Relaxed structures: amorphous Co71Si19P10

A learned potential made each cell by melting and quenching, and DFT then relaxed it at 0 K.

A cell of the glass, with its volume free (Co70P10Si19), relaxed in r2SCAN:
99
Lattice="10.2766 0 0 0 10.2766 0 0 0 10.2766" pbc="T T T"
Co 4.23 6.095 0.227
Co 4.324 3.446 0.438
P 0.989 9.793 0.514
Co 2.831 0.855 0.684
Si 6.414 6.691 0.734
Co 8.402 7.679 0.819
Co 0.482 1.566 0.903
P 6.405 3.058 0.885
Si 4.344 9.401 0.901
Si 2.11 3.244 0.98
Co 8.933 10.057 1.03
Co 8.119 4.927 1.268
Co 0.354 7.936 1.409
Co 6.499 8.996 1.445
Co 5.22 1.22 1.54
P 9.333 3.071 1.472
Co 0.578 4.87 1.62
Si 2.231 6.657 1.613
Co 5.703 4.86 2.068
Co 2.502 8.842 2.097
Co 4.649 7.387 2.159
Co 3.205 4.818 2.418
Si 9.373 6.388 2.506
Si 7.231 0.451 2.61
Si 4.138 2.77 2.8
Co 0.538 9.998 2.758
Co 7.072 6.94 2.949
Co 2.992 0.805 3.004
Co 7.011 2.739 3.002
Co 9.33 1.502 3.071
Co 8.7 8.84 3.138
Co 1.445 3.021 3.291
Co 9.278 3.96 3.474
Si 4.119 9.178 3.601
Si 7.238 4.89 3.942
Co 0.998 5.372 3.89
Si 5.001 6.101 3.936
Co 2.887 6.967 3.929
Co 0.59 7.765 3.893
Co 5.38 1.128 4.003
Co 6.295 8.985 4.072
P 1.238 1.116 4.306
Co 5.209 3.834 4.548
Si 2.961 4.5 4.719
Co 8.985 6.342 4.661
Co 2.098 9.327 4.699
Co 7.834 0.77 4.843
Co 3.325 2.015 5.045
Co 9.928 9.802 5.141
Co 9.869 2.155 5.31
Co 7.709 3.159 5.439
Si 8.086 8.258 5.371
Co 6.576 6.559 5.476
Si 9.855 4.563 5.68
Co 4.213 10.053 5.793
Co 1.559 6.352 6.027
Si 3.426 7.925 5.964
P 6.374 10.05 6.036
Co 4.277 5.836 6.107
Co 5.734 1.923 6.206
Co 1.47 3.442 6.287
Co 1.581 0.791 6.407
Co 3.996 3.448 6.706
Co 6.252 4.262 6.878
Co 8.199 5.654 6.873
Co 9.795 7.586 6.859
Co 5.562 8.215 6.919
Co 8.135 9.563 7.292
Co 1.804 8.643 7.39
P 0 9.88 7.358
Co 3.63 1.302 7.508
Co 9.203 3.217 7.502
Si 7.62 1.655 7.554
P 2.464 4.898 7.591
Co 0.312 5.211 7.862
P 0.712 2.183 7.999
Si 5.824 6.27 7.96
Co 5.813 0.151 8.174
Co 3.489 6.925 8.161
Si 3.793 9.313 8.191
Co 5.788 2.685 8.616
Co 4.319 4.675 8.63
P 1.048 7.073 8.614
Co 7.817 7.056 8.788
Co 1.603 0.382 8.856
Co 9.318 0.941 9.006
Co 2.546 2.88 8.978
Si 8.545 4.865 8.991
Co 9.908 8.727 9.232
Co 5.354 8.157 9.498
Si 7.553 9.212 9.498
P 4.358 1.423 9.595
Co 6.382 4.817 9.739
Co 8.086 2.857 9.848
Co 0.152 3.556 9.775
Co 2.053 5.308 9.827
Co 2.567 8.243 9.962
Co 9.972 6.193 10.106
Co 6.831 0.899 10.2

A cell of the glass, with its volume free (Co70P10Si19), relaxed in r2SCAN:
99
Lattice="10.2668 0 0 0 10.2668 0 0 0 10.2668" pbc="T T T"
Co 1.85 0.622 0.03
Si 7.542 10.061 0.057
Co 4.549 2.991 0.204
Co 7.224 3.856 0.584
Si 9.444 3.759 0.751
Co 4.858 5.183 0.757
Si 2.439 5.252 1.004
P 5.19 7.826 0.984
Co 3.428 9.155 0.969
Si 2.116 2.722 1.07
Co 7.607 7.89 1.154
Co 1.449 7.273 1.332
Si 7.105 1.8 1.418
Co 0.026 1.573 1.521
Co 5.842 10.054 1.636
Co 9.469 6.192 1.75
Co 3.81 1.355 1.908
Si 1.931 0.067 2.203
Co 3.604 6.903 2.205
Si 9.899 8.424 2.211
Co 8.419 10.207 2.224
Co 7.215 5.584 2.274
Co 5.699 3.412 2.435
Co 0.653 4.087 2.363
Co 3.277 3.989 2.667
Co 8.431 3.166 2.769
Co 5.84 7.751 3.035
Si 5.057 5.517 3.137
Si 1.012 6.069 3.348
Co 1.748 2.148 3.47
Co 1.974 8.271 3.453
Co 6.67 1.447 3.606
P 9.729 1.699 3.634
Co 8.142 7.652 3.622
P 6.965 9.539 3.729
Co 0.326 10.047 3.683
Si 4.289 2.144 3.917
Co 9.084 5.343 3.917
Co 4.908 10.164 4.13
P 4.016 8.099 4.21
Co 2.633 0.213 4.443
Si 6.978 3.72 4.424
Co 2.966 6.078 4.425
Co 10.237 7.738 4.629
Co 6.767 5.9 4.731
Co 10.24 3.553 4.778
Co 4.585 4.199 4.849
Si 2.229 3.952 4.924
Co 8.338 2.121 5.315
Si 9.168 10.199 5.425
Co 5.984 8.144 5.479
Co 0.663 1.384 5.643
P 8.686 6.52 5.738
Co 6.904 0.161 5.845
Co 5.735 2.157 5.774
Co 0.688 5.66 5.843
Si 4.839 6.236 5.901
Co 3.367 2.223 6.034
Si 2.404 7.444 6.131
Co 3.77 9.287 6.145
Co 0.931 9.188 6.241
Co 8.51 4.424 6.377
Co 8.443 8.454 6.518
Co 6.107 4.35 6.601
P 2.357 0.533 6.854
Co 2.992 5.295 6.883
Co 1.299 3.279 7.077
Si 9.486 2.233 7.338
Co 6.879 6.512 7.29
P 6.351 8.95 7.448
Co 5.035 0.707 7.589
Co 7.204 2.431 7.561
Co 4.452 7.583 7.709
Co 9.366 6.423 7.932
Co 8.207 0.239 8.024
Co 4.769 3.052 8.006
P 9.931 8.758 8.05
P 0.947 5.126 8.058
Co 0.57 0.619 8.175
Co 1.485 7.294 8.192
Co 2.822 1.929 8.534
Si 4.621 5.408 8.524
Co 3.103 9.469 8.528
Co 9.066 4.086 8.688
Co 6.65 4.422 8.837
Co 7.872 8.226 8.935
Co 2.73 4.266 9.203
Co 0.748 2.784 9.512
Co 5.55 9.213 9.474
Co 6.266 1.599 9.554
Co 6.038 6.792 9.599
Co 8.71 1.887 9.699
Co 3.413 6.965 9.929
Si 4.21 0.69 9.972
Si 8.194 6.006 9.993
P 1.704 8.656 9.981
Co 0.5 5.387 10.123
Co 9.971 7.704 10.065
Co 9.796 9.999 10.165

A cell of the glass, with its volume free (Co72P10Si19), relaxed in r2SCAN:
101
Lattice="10.3098 0 0 0 10.3098 0 0 0 10.3098" pbc="T T T"
P 8.193 9.229 0.127
Co 3.66 2.205 0.183
Co 1.573 8.229 0.195
Co 3.012 6.302 0.328
Si 4.709 4.212 0.379
Co 8.533 1.088 0.668
Co 6.068 2.115 0.846
Co 8.889 5.211 0.977
P 7.928 3.286 1.298
Co 7.363 7.427 1.345
Co 2.283 4.129 1.446
Co 0.835 6.336 1.38
Co 4.127 10.175 1.474
Co 6.503 5.038 1.645
Si 5.177 7.947 1.615
Si 2.207 1.645 1.751
Co 10.255 2.656 1.795
Co 9.437 8.884 1.869
Co 6.847 9.9 1.926
Co 1.444 9.814 2.003
Co 2.98 7.892 2.07
Co 4.254 5.673 2.273
Co 4.27 3.069 2.498
Si 9.447 0.571 2.837
P 5.497 1.111 2.807
Co 7.643 1.897 2.929
Co 8.991 6.741 2.947
Si 0.096 4.775 3.041
P 0.803 7.781 3.01
Co 2.122 5.845 3.426
Co 1.996 3.112 3.548
P 5.696 4.398 3.541
Co 8.001 4.492 3.513
Co 6.248 6.614 3.58
Si 7.569 8.534 3.588
Co 3.445 0.898 3.698
Co 4.988 9.091 3.701
Co 1.118 0.943 3.863
Co 9.831 2.858 4.1
Si 4.026 7.091 4.186
Co 2.408 8.884 4.164
Co 9.864 9.024 4.396
Co 6.788 0.191 4.623
Co 5.432 2.348 4.651
Co 3.78 4.466 4.689
Co 0.138 6.447 4.803
Si 7.97 6.322 5.027
Co 9.033 0.827 5.128
Si 7.788 2.702 5.085
Co 1.289 4.275 5.328
Si 4.607 0.292 5.638
Co 6.427 4.452 5.604
Co 6.393 8.102 5.697
Co 2.447 6.471 5.811
Co 2.109 0.063 5.921
Si 0.645 2.072 5.906
Co 3.002 2.278 5.861
Co 9.11 4.51 5.987
Si 1.106 8.267 5.967
Co 4.892 6.186 6.145
Co 3.868 8.505 6.296
Co 9.116 7.587 6.467
Si 7.937 9.637 6.453
P 4.84 3.276 6.63
Co 6.69 1.694 6.827
P 0.548 5.697 6.816
Co 2.976 4.567 7.022
Co 10.116 9.812 7.031
Co 7.199 6.053 7.228
Co 9.155 2.094 7.308
Co 5.864 9.818 7.541
Si 7.69 3.81 7.608
Co 3.652 0.371 7.82
Co 1.254 1.061 7.923
Co 0.684 3.713 7.861
Si 5.545 7.61 7.977
Co 5.158 5.021 8.135
Co 2.025 8.867 8.095
Co 3.474 6.726 8.23
Si 2.855 2.499 8.264
P 10.246 7.991 8.31
Co 7.84 8.037 8.384
Co 9.198 5.503 8.496
Co 8.155 0.109 8.606
Co 5.149 2.657 8.704
Co 1.257 6.334 8.754
Si 7.214 1.966 9.146
P 9.907 1.407 9.239
Co 2.877 4.433 9.348
Si 4.997 0.487 9.695
Co 9.15 3.281 9.699
Co 6.902 4.266 9.696
Co 0.009 9.699 9.675
P 7.539 6.333 9.763
Co 3.798 8.498 9.824
Co 2.362 0.171 10.009
Co 1.294 2.521 10.026
Co 6.117 8.905 9.954
Si 0.577 4.673 10.15
Co 5.402 6.416 10.166
Co 9.498 7.349 10.217
